Relaxed surfaces of Pd2AlAu (P4/nmm)

Miller indices refer to the conventional cell with roughly a = 2.9 Å, c = 14.2 Å. A slab's termination, or an adsorbate's site, needn't be the most stable one. Unless it was free, the lattice is the bulk crystal's, which may come from another functional.

A (104) slab (8 Al, 8 Au and 16 Pd atoms), relaxed in r2SCAN:
32
Lattice="2.9366 0 0 0 18.3054 0 0 0 21.5342" pbc="T T F"
Al 2.202 0.543 7.309
Pd 0.734 2.58 7.274
Au 2.202 5.095 7.278
Pd 2.202 14.226 7.429
Au 0.734 7.601 7.461
Al 0.734 12.205 7.468
Pd 0.734 16.739 7.464
Pd 2.202 10.078 7.617
Pd 0.734 0.732 9.445
Al 2.202 16.918 9.53
Au 2.202 3.216 9.574
Pd 2.202 12.358 9.575
Au 0.734 5.701 9.71
Al 0.734 10.27 9.691
Pd 0.734 14.837 9.761
Pd 2.202 8.174 9.902
Pd 0.734 17.13 11.632
Au 2.202 1.298 11.825
Pd 2.202 10.468 11.773
Al 2.202 15.034 11.843
Au 0.734 3.783 11.961
Al 0.734 8.386 12.005
Pd 0.734 12.946 11.959
Pd 2.202 6.267 12.089
Pd 0.734 15.226 13.917
Pd 2.202 8.566 14.07
Pd 0.734 11.078 14.105
Al 2.202 13.099 14.066
Au 2.202 17.703 14.073
Al 0.734 6.456 14.225
Au 0.734 1.904 14.256
Pd 2.202 4.419 14.26

A (104) slab with F added as an adsorbate (16 Al, 16 Au, 1 F and 32 Pd atoms), relaxed in r2SCAN with the first 32 atoms held:
65
Lattice="5.8732 0 0 0 18.3054 0 0 0 21.5342" pbc="T T F"
Pd 0.734 2.58 6.024
Pd 3.671 2.58 6.024
Au 2.202 5.095 6.028
Au 5.139 5.095 6.028
Al 2.202 0.543 6.059
Al 5.139 0.543 6.059
Au 0.734 7.601 6.211
Au 3.671 7.601 6.211
Al 0.734 12.205 6.218
Al 3.671 12.205 6.218
Pd 2.202 14.226 6.179
Pd 5.139 14.226 6.179
Pd 0.734 16.739 6.214
Pd 3.671 16.739 6.214
Pd 2.202 10.078 6.367
Pd 5.139 10.078 6.367
Pd 0.734 0.732 8.195
Pd 3.671 0.732 8.195
Au 2.202 3.216 8.324
Au 5.139 3.216 8.324
Pd 2.202 12.358 8.325
Pd 5.139 12.358 8.325
Al 2.202 16.918 8.28
Al 5.139 16.918 8.28
Al 0.734 10.27 8.441
Al 3.671 10.27 8.441
Au 0.734 5.701 8.46
Au 3.671 5.701 8.46
Pd 0.734 14.837 8.511
Pd 3.671 14.837 8.511
Pd 2.202 8.174 8.652
Pd 5.139 8.174 8.652
Pd 0.733 17.144 10.372
Pd 3.672 17.144 10.372
Pd 2.202 10.463 10.508
Pd 5.139 10.475 10.497
Au 2.202 1.311 10.57
Au 5.139 1.307 10.575
Al 2.202 15.042 10.598
Al 5.139 15.018 10.572
Au 0.734 3.788 10.713
Au 3.671 3.788 10.713
Pd 2.202 6.262 10.839
Pd 5.139 6.264 10.84
Al 0.732 8.383 10.758
Al 3.673 8.383 10.758
Pd 0.772 12.959 10.771
Pd 3.633 12.959 10.771
Pd 0.703 15.254 12.621
Pd 3.702 15.254 12.621
Pd 2.202 8.545 12.816
Pd 5.139 8.543 12.827
Pd 0.732 11.03 12.818
Pd 3.673 11.03 12.818
Al 5.139 13.062 12.779
Au 2.202 17.711 12.798
Au 5.139 17.725 12.832
Au 0.736 1.903 13.022
Au 3.669 1.903 13.022
Pd 2.202 4.407 13.02
Pd 5.139 4.407 13.019
Al 0.735 6.444 12.976
Al 3.67 6.444 12.976
Al 2.202 13.067 13.071
F 2.202 13.54 14.685

A (104) slab with F added as an adsorbate (16 Al, 16 Au, 1 F and 32 Pd atoms), relaxed in r2SCAN with the first 32 atoms held:
65
Lattice="5.8732 0 0 0 18.3054 0 0 0 21.5342" pbc="T T F"
Pd 0.734 2.58 6.024
Pd 3.671 2.58 6.024
Au 2.202 5.095 6.028
Au 5.139 5.095 6.028
Al 2.202 0.543 6.059
Al 5.139 0.543 6.059
Au 0.734 7.601 6.211
Au 3.671 7.601 6.211
Al 0.734 12.205 6.218
Al 3.671 12.205 6.218
Pd 2.202 14.226 6.179
Pd 5.139 14.226 6.179
Pd 0.734 16.739 6.214
Pd 3.671 16.739 6.214
Pd 2.202 10.078 6.367
Pd 5.139 10.078 6.367
Pd 0.734 0.732 8.195
Pd 3.671 0.732 8.195
Au 2.202 3.216 8.324
Au 5.139 3.216 8.324
Pd 2.202 12.358 8.325
Pd 5.139 12.358 8.325
Al 2.202 16.918 8.28
Al 5.139 16.918 8.28
Al 0.734 10.27 8.441
Al 3.671 10.27 8.441
Au 0.734 5.701 8.46
Au 3.671 5.701 8.46
Pd 0.734 14.837 8.511
Pd 3.671 14.837 8.511
Pd 2.202 8.174 8.652
Pd 5.139 8.174 8.652
Pd 0.734 17.163 10.347
Pd 3.671 17.12 10.39
Pd 2.21 10.467 10.498
Pd 5.132 10.467 10.498
Au 2.206 1.306 10.572
Au 5.136 1.306 10.572
Al 2.206 15.012 10.579
Al 5.136 15.012 10.579
Au 0.734 3.783 10.712
Au 3.671 3.788 10.712
Pd 2.2 6.261 10.839
Pd 5.141 6.261 10.839
Al 0.734 8.386 10.766
Al 3.671 8.377 10.753
Pd 3.671 12.949 10.789
Pd 0.734 12.955 10.826
Pd 0.734 15.392 12.549
Pd 3.671 15.192 12.678
Pd 2.219 8.527 12.827
Pd 5.123 8.527 12.827
Pd 0.734 10.904 12.763
Au 2.224 17.739 12.825
Au 5.118 17.739 12.825
Pd 3.671 11.104 12.862
Au 0.734 1.9 13.029
Au 3.671 1.921 13.029
Pd 2.197 4.399 13.02
Pd 5.144 4.399 13.02
Al 0.734 6.443 12.976
Al 3.671 6.42 12.974
Al 2.148 13.086 12.974
Al 5.193 13.086 12.974
F 0.734 13.275 14.25
